Relaxed crystal structures

Y(NO3)3 (P21/c), relaxed in r2SCAN+rVV10:
{"group": "P2_1/c", "cell": {"a": 10.876, "b": 6.098, "c": 9.567, "beta": 93.06}, "sites": [["Y", "4e", 0.2375, 0.178, 0.2105], ["N", "4e", 0.0075, 0.1123, 0.6715], ["N", "4e", 0.2894, 0.7288, 0.195], ["N", "4e", 0.3847, 0.2149, 0.9691], ["O", "4e", 0.0474, 0.2375, 0.5804], ["O", "4e", 0.0779, 0.07, 0.777], ["O", "4e", 0.0975, 0.5349, 0.8425], ["O", "4e", 0.2219, 0.6795, 0.6015], ["O", "4e", 0.2658, 0.2307, 0.9556], ["O", "4e", 0.3147, 0.5309, 0.1876], ["O", "4e", 0.3323, 0.6575, 0.7947], ["O", "4e", 0.4285, 0.1543, 0.085], ["O", "4e", 0.4445, 0.2385, 0.3687]]}

Y3GaO6 (Cmc21), relaxed in r2SCAN+rVV10:
{"group": "Cmc2_1", "cell": {"a": 8.818, "b": 11.057, "c": 5.391}, "sites": [["Y", "4a", 0, 0.1025, 0], ["Y", "8b", 0.1931, 0.3947, 0.0468], ["Ga", "4a", 0, 0.307, 0.5783], ["O", "4a", 0, 0.2844, 0.2418], ["O", "4a", 0, 0.4607, 0.7221], ["O", "8b", 0.1578, 0.2364, 0.7568], ["O", "8b", 0.1604, 0.0167, 0.2741]]}

Ti(NO3)4 (P21/c), relaxed in r2SCAN+rVV10:
{"group": "P2_1/c", "cell": {"a": 7.606, "b": 13.231, "c": 10.016, "beta": 124.66}, "sites": [["Ti", "4e", 0.1763, 0.1717, 0.4584], ["N", "4e", 0.0086, 0.5496, 0.2742], ["N", "4e", 0.142, 0.7448, 0.0622], ["N", "4e", 0.4017, 0.1734, 0.0309], ["N", "4e", 0.4908, 0.0648, 0.6583], ["O", "4e", 0.012, 0.6821, 0.9522], ["O", "4e", 0.0157, 0.0372, 0.3638], ["O", "4e", 0.0925, 0.7374, 0.6647], ["O", "4e", 0.0764, 0.1332, 0.2239], ["O", "4e", 0.0968, 0.0082, 0.8836], ["O", "4e", 0.2891, 0.7171, 0.5703], ["O", "4e", 0.3022, 0.2155, 0.891], ["O", "4e", 0.334, 0.0835, 0.6685], ["O", "4e", 0.3534, 0.2154, 0.1234], ["O", "4e", 0.3566, 0.5163, 0.7465], ["O", "4e", 0.4637, 0.1061, 0.5299], ["O", "4e", 0.4749, 0.6057, 0.4267]]}

Y6WO12 (R-3), relaxed in r2SCAN+rVV10:
{"group": "R-3", "cell": {"a": 9.734, "c": 9.298}, "sites": [["Y", "18f", 0.0423, 0.2549, 0.644], ["W", "3a", 0, 0, 0], ["O", "18f", 0.0321, 0.2234, 0.4002], ["O", "18f", 0.0385, 0.1831, 0.8877]]}
